Relaxed crystal structures

K2Hg2PtCl8 (C2/m), relaxed in r2SCAN+rVV10:
{"group": "C2/m", "cell": {"a": 11.159, "b": 6.585, "c": 9.638, "beta": 108.18}, "sites": [["K", "4i", 0.3967, 0, 0.1678], ["Hg", "4i", 0.1335, 0, 0.4032], ["Pt", "2a", 0, 0, 0], ["Cl", "4i", 0.0877, 0, 0.691], ["Cl", "4i", 0.3539, 0, 0.5003], ["Cl", "8j", 0.1359, 0.244, 0.1331]]}

K2MoCl4 (P4/mmm), relaxed in r2SCAN+rVV10:
{"group": "P4/mmm", "cell": {"a": 7.244, "c": 7.503}, "sites": [["K", "2f", 0, 0.5, 0], ["K", "2e", 0, 0.5, 0.5], ["Mo", "2g", 0, 0, 0.1451], ["Cl", "8r", 0.2309, 0.2309, 0.2347]]}

KAuCl3 (C2/m), relaxed in r2SCAN+rVV10:
{"group": "C2/m", "cell": {"a": 11.341, "b": 6.737, "c": 8.031, "beta": 117.45}, "sites": [["K", "4i", 0.2217, 0, 0.7309], ["Au", "2a", 0, 0, 0], ["Au", "2d", 0, 0.5, 0.5], ["Cl", "4i", 0.2271, 0, 0.1222], ["Cl", "8j", 0.0534, 0.2572, 0.3401]]}

K2CuAuCl6 (C2/m), relaxed in r2SCAN+rVV10:
{"group": "C2/m", "cell": {"a": 12.066, "b": 6.838, "c": 7.045, "beta": 121.17}, "sites": [["K", "4i", 0.2401, 0, 0.7334], ["Cu", "2a", 0, 0, 0], ["Au", "2d", 0, 0.5, 0.5], ["Cl", "4i", 0.2108, 0, 0.1484], ["Cl", "8j", 0.0329, 0.2575, 0.2953]]}

KCuPtCl6 (R3), relaxed in r2SCAN+rVV10:
{"group": "R3", "cell": {"a": 6.695, "c": 16.111}, "sites": [["K", "3a", 0, 0, 0.255], ["Cu", "3a", 0, 0, 0.4978], ["Pt", "3a", 0, 0, 0.0026], ["Cl", "9b", 0.0772, 0.3234, 0.0859], ["Cl", "9b", 0.8943, 0.6728, 0.9186]]}
